Relaxed structures from a DFT study of an adlayer of atomic Ir on Ir(211)

They can include metastable forms and reference structures, such as a clean host or a free molecule. Learned potentials proposed many of the starting structures, and made any amorphous part.

A slab (Ir91), relaxed in rev-vdW-DF2 with the first 36 atoms held:
91
Lattice="10.5678 0 0 -2.1136 10.3543 0 0 0 25" pbc="T T F"
Ir 9.511 0.863 6
Ir 7.397 2.589 6
Ir 5.284 4.314 6
Ir 3.17 6.04 6
Ir 1.057 7.766 6
Ir -1.057 9.492 6
Ir 3.523 0 6.788
Ir 1.409 1.726 6.788
Ir -0.705 3.451 6.788
Ir 7.75 5.177 6.788
Ir 5.636 6.903 6.788
Ir 3.523 8.629 6.788
Ir 5.988 0.863 7.575
Ir 3.875 2.589 7.575
Ir 1.761 4.314 7.575
Ir -0.352 6.04 7.575
Ir 8.102 7.766 7.575
Ir 5.988 9.492 7.575
Ir 0 0 8.363
Ir 8.454 1.726 8.363
Ir 6.341 3.451 8.363
Ir 4.227 5.177 8.363
Ir 2.114 6.903 8.363
Ir 0 8.629 8.363
Ir 2.466 0.863 9.151
Ir 0.352 2.589 9.151
Ir 8.806 4.314 9.151
Ir 6.693 6.04 9.151
Ir 4.579 7.766 9.151
Ir 2.466 9.492 9.151
Ir 7.045 0 9.938
Ir 4.932 1.726 9.938
Ir 2.818 3.451 9.938
Ir 0.705 5.177 9.938
Ir -1.409 6.903 9.938
Ir 7.045 8.629 9.938
Ir 9.503 0.855 10.713
Ir 7.389 2.581 10.729
Ir 5.277 4.307 10.711
Ir 3.163 6.029 10.708
Ir 1.055 7.753 10.712
Ir -1.064 9.473 10.726
Ir 1.381 1.716 11.486
Ir 9.861 3.428 11.483
Ir 7.749 5.17 11.483
Ir 5.627 6.887 11.481
Ir 3.524 8.624 11.482
Ir 1.397 10.341 11.466
Ir 5.983 0.867 12.305
Ir 3.874 2.603 12.285
Ir 1.751 4.314 12.28
Ir -0.342 6.041 12.291
Ir 8.1 7.775 12.305
Ir 5.99 9.493 12.292
Ir 8.438 1.701 13.079
Ir 6.339 3.459 13.125
Ir 4.237 5.176 13.071
Ir 2.13 6.904 13.1
Ir -0.003 8.606 13.129
Ir 8.454 10.33 13.121
Ir 2.446 0.83 13.755
Ir 8.858 4.318 13.793
Ir 6.691 6.048 13.819
Ir 4.583 7.771 13.81
Ir 2.457 9.497 13.774
Ir 0.325 2.529 13.852
Ir 4.829 1.738 14.585
Ir 2.74 3.394 14.572
Ir 9.121 6.857 14.608
Ir 7.027 8.623 14.602
Ir 0.764 5.266 14.663
Ir 4.908 10.346 14.693
Ir 3.216 6.082 15.436
Ir 1.215 7.841 15.453
Ir 8.791 1.815 15.678
Ir 7.204 3.977 15.705
Ir 0.125 10.23 16.076
Ir 4.651 3.924 16.209
Ir 5.791 6.115 16.236
Ir -0.728 4.093 16.302
Ir 2.64 10.052 16.345
Ir 0.773 2.029 16.434
Ir 4.431 8.258 16.39
Ir 8.155 10.075 16.385
Ir 6.306 1.873 16.657
Ir -0.993 8.018 16.74
Ir 3.342 1.931 16.921
Ir 1.928 4.286 16.874
Ir 8.261 5.891 16.997
Ir 5.729 10.348 17.21
Ir 6.883 8.085 17.281

A slab (Ir91), relaxed in rev-vdW-DF2 with the first 36 atoms held:
91
Lattice="10.5678 0 0 -2.1136 10.3543 0 0 0 25" pbc="T T F"
Ir 9.511 0.863 6
Ir 7.397 2.589 6
Ir 5.284 4.314 6
Ir 3.17 6.04 6
Ir 1.057 7.766 6
Ir -1.057 9.492 6
Ir 3.523 0 6.788
Ir 1.409 1.726 6.788
Ir -0.705 3.451 6.788
Ir 7.75 5.177 6.788
Ir 5.636 6.903 6.788
Ir 3.523 8.629 6.788
Ir 5.988 0.863 7.575
Ir 3.875 2.589 7.575
Ir 1.761 4.314 7.575
Ir -0.352 6.04 7.575
Ir 8.102 7.766 7.575
Ir 5.988 9.492 7.575
Ir 0 0 8.363
Ir 8.454 1.726 8.363
Ir 6.341 3.451 8.363
Ir 4.227 5.177 8.363
Ir 2.114 6.903 8.363
Ir 0 8.629 8.363
Ir 2.466 0.863 9.151
Ir 0.352 2.589 9.151
Ir 8.806 4.314 9.151
Ir 6.693 6.04 9.151
Ir 4.579 7.766 9.151
Ir 2.466 9.492 9.151
Ir 7.045 0 9.938
Ir 4.932 1.726 9.938
Ir 2.818 3.451 9.938
Ir 0.705 5.177 9.938
Ir -1.409 6.903 9.938
Ir 7.045 8.629 9.938
Ir 9.506 0.859 10.718
Ir 7.387 2.583 10.726
Ir 5.279 4.303 10.725
Ir 3.167 6.034 10.72
Ir 1.046 7.767 10.72
Ir -1.064 9.489 10.72
Ir 1.403 1.721 11.494
Ir 9.856 3.448 11.491
Ir 7.74 5.17 11.497
Ir 5.628 6.905 11.479
Ir 3.521 8.631 11.485
Ir 1.402 10.352 11.498
Ir 5.976 0.874 12.322
Ir 3.879 2.585 12.294
Ir 1.754 4.317 12.272
Ir -0.362 6.053 12.277
Ir 8.09 7.766 12.288
Ir 5.991 9.502 12.269
Ir 10.556 0 13.097
Ir 8.449 1.723 13.093
Ir 6.328 3.443 13.123
Ir 4.222 5.18 13.088
Ir 2.112 6.9 13.08
Ir -0.008 8.626 13.11
Ir 2.464 0.856 13.845
Ir 0.345 2.577 13.847
Ir 8.799 4.313 13.836
Ir 6.675 6.019 13.85
Ir 4.582 7.759 13.803
Ir 2.464 9.473 13.839
Ir 0.684 5.176 14.548
Ir 7.078 0 14.624
Ir 2.809 3.469 14.568
Ir -1.415 6.926 14.634
Ir 7.065 8.652 14.641
Ir 4.913 1.744 14.745
Ir 9.561 0.905 15.495
Ir 7.424 2.614 15.497
Ir 5.233 4.326 15.524
Ir 3.174 6.085 15.502
Ir 1.058 7.732 15.468
Ir -1.063 9.479 15.498
Ir 7.694 5.12 16.139
Ir 5.608 6.921 16.145
Ir 1.343 10.215 16.107
Ir 1.45 1.79 16.18
Ir -0.681 3.47 16.168
Ir 3.551 8.635 16.15
Ir 6.238 0.837 16.934
Ir 8.041 7.711 16.923
Ir 5.964 9.382 16.906
Ir 2.824 3.996 17.034
Ir 0.896 5.55 17.02
Ir 4.047 1.923 17.302
Ir 9.246 5.814 17.92

A slab (Ir92), relaxed in rev-vdW-DF2 with the first 36 atoms held:
92
Lattice="10.5678 0 0 -2.1136 10.3543 0 0 0 25" pbc="T T F"
Ir 9.511 0.863 6
Ir 7.397 2.589 6
Ir 5.284 4.314 6
Ir 3.17 6.04 6
Ir 1.057 7.766 6
Ir -1.057 9.492 6
Ir 3.523 0 6.788
Ir 1.409 1.726 6.788
Ir -0.705 3.451 6.788
Ir 7.75 5.177 6.788
Ir 5.636 6.903 6.788
Ir 3.523 8.629 6.788
Ir 5.988 0.863 7.575
Ir 3.875 2.589 7.575
Ir 1.761 4.314 7.575
Ir -0.352 6.04 7.575
Ir 8.102 7.766 7.575
Ir 5.988 9.492 7.575
Ir 0 0 8.363
Ir 8.454 1.726 8.363
Ir 6.341 3.451 8.363
Ir 4.227 5.177 8.363
Ir 2.114 6.903 8.363
Ir 0 8.629 8.363
Ir 2.466 0.863 9.151
Ir 0.352 2.589 9.151
Ir 8.806 4.314 9.151
Ir 6.693 6.04 9.151
Ir 4.579 7.766 9.151
Ir 2.466 9.492 9.151
Ir 7.045 0 9.938
Ir 4.932 1.726 9.938
Ir 2.818 3.451 9.938
Ir 0.705 5.177 9.938
Ir -1.409 6.903 9.938
Ir 7.045 8.629 9.938
Ir 9.501 0.844 10.706
Ir 7.381 2.581 10.714
Ir 5.281 4.302 10.714
Ir 3.174 6.033 10.694
Ir 1.058 7.761 10.711
Ir -1.064 9.476 10.735
Ir 1.397 1.712 11.482
Ir 9.855 3.432 11.456
Ir 7.743 5.165 11.48
Ir 5.644 6.893 11.48
Ir 3.518 8.627 11.489
Ir 1.395 10.341 11.497
Ir 5.98 0.876 12.315
Ir 3.876 2.583 12.295
Ir 1.762 4.312 12.26
Ir -0.353 6.052 12.279
Ir 8.095 7.789 12.328
Ir 5.983 9.486 12.322
Ir 8.435 1.719 13.032
Ir 4.258 5.17 13.052
Ir 2.151 6.873 13.071
Ir 8.44 10.345 13.122
Ir 6.351 3.461 13.158
Ir -0.016 8.597 13.152
Ir 2.427 0.813 13.84
Ir 0.341 2.559 13.803
Ir 8.837 4.319 13.752
Ir 6.679 6.042 13.821
Ir 4.587 7.754 13.788
Ir 2.444 9.477 13.824
Ir 4.855 1.722 14.633
Ir 2.803 3.439 14.561
Ir 0.742 5.208 14.578
Ir 9.12 6.844 14.603
Ir 7.066 8.648 14.729
Ir 4.881 10.337 14.689
Ir 3.303 5.907 15.434
Ir 9.282 1.225 15.453
Ir 1.318 7.628 15.461
Ir 7.37 3.462 15.727
Ir -0.651 3.584 16.133
Ir 0.34 9.898 16.129
Ir 1.26 1.808 16.168
Ir 6.006 5.739 16.229
Ir 4.743 7.935 16.327
Ir 4.703 3.662 16.389
Ir 2.863 9.586 16.418
Ir 6.287 1.537 16.822
Ir 8.471 5.531 16.817
Ir -0.877 7.836 16.861
Ir 2.249 3.915 17.043
Ir 8.447 9.994 16.976
Ir 3.737 1.421 17.133
Ir 0.524 5.703 17.114
Ir 5.881 10.114 17.126
Ir 7.108 7.787 17.281

A slab (Ir92), relaxed in rev-vdW-DF2 with the first 36 atoms held:
92
Lattice="10.5678 0 0 -2.1136 10.3543 0 0 0 25" pbc="T T F"
Ir 9.511 0.863 6
Ir 7.397 2.589 6
Ir 5.284 4.314 6
Ir 3.17 6.04 6
Ir 1.057 7.766 6
Ir -1.057 9.492 6
Ir 3.523 0 6.788
Ir 1.409 1.726 6.788
Ir -0.705 3.451 6.788
Ir 7.75 5.177 6.788
Ir 5.636 6.903 6.788
Ir 3.523 8.629 6.788
Ir 5.988 0.863 7.575
Ir 3.875 2.589 7.575
Ir 1.761 4.314 7.575
Ir -0.352 6.04 7.575
Ir 8.102 7.766 7.575
Ir 5.988 9.492 7.575
Ir 0 0 8.363
Ir 8.454 1.726 8.363
Ir 6.341 3.451 8.363
Ir 4.227 5.177 8.363
Ir 2.114 6.903 8.363
Ir 0 8.629 8.363
Ir 2.466 0.863 9.151
Ir 0.352 2.589 9.151
Ir 8.806 4.314 9.151
Ir 6.693 6.04 9.151
Ir 4.579 7.766 9.151
Ir 2.466 9.492 9.151
Ir 7.045 0 9.938
Ir 4.932 1.726 9.938
Ir 2.818 3.451 9.938
Ir 0.705 5.177 9.938
Ir -1.409 6.903 9.938
Ir 7.045 8.629 9.938
Ir 9.51 0.858 10.725
Ir 7.397 2.585 10.709
Ir 5.271 4.309 10.707
Ir 3.161 6.028 10.704
Ir 1.05 7.752 10.715
Ir -1.069 9.484 10.725
Ir 1.394 1.705 11.505
Ir -0.702 3.436 11.478
Ir 7.753 5.164 11.482
Ir 5.632 6.882 11.495
Ir 3.519 8.619 11.486
Ir 1.39 10.334 11.492
Ir 6.003 0.866 12.27
Ir 3.869 2.574 12.282
Ir 1.762 4.311 12.287
Ir -0.359 6.034 12.296
Ir 8.109 7.756 12.281
Ir 6.005 9.503 12.252
Ir 8.432 1.724 13.14
Ir 6.334 3.454 13.06
Ir 4.207 5.184 13.08
Ir 2.118 6.91 13.104
Ir 0.01 8.627 13.117
Ir 0.015 0.002 13.217
Ir 2.488 0.835 13.83
Ir 0.325 2.604 13.812
Ir 8.815 4.299 13.826
Ir 4.584 7.746 13.812
Ir 2.456 9.482 13.83
Ir 6.713 5.992 13.91
Ir 7.017 8.569 14.499
Ir 4.909 10.285 14.542
Ir 4.965 1.747 14.585
Ir 2.743 3.423 14.625
Ir 0.721 5.218 14.593
Ir -1.405 6.902 14.616
Ir 5.15 4.274 15.372
Ir 3.269 6.128 15.506
Ir 1.168 7.818 15.459
Ir 8.941 2.33 15.788
Ir 10.318 0.049 15.903
Ir 7.583 4.636 16.124
Ir 2.472 0.095 16.295
Ir 1.019 2.261 16.313
Ir 4.462 8.268 16.36
Ir 2.912 10.273 16.408
Ir 6.423 2.328 16.666
Ir -1.037 8.376 16.709
Ir 3.728 2.4 16.818
Ir -0.413 4.403 16.767
Ir 7.884 0.241 16.885
Ir 2.117 4.519 17.037
Ir 6.937 8.249 17.012
Ir 5.616 6.082 17.105
Ir 8.5 6.306 17.663
Ir 0.586 6.545 17.655
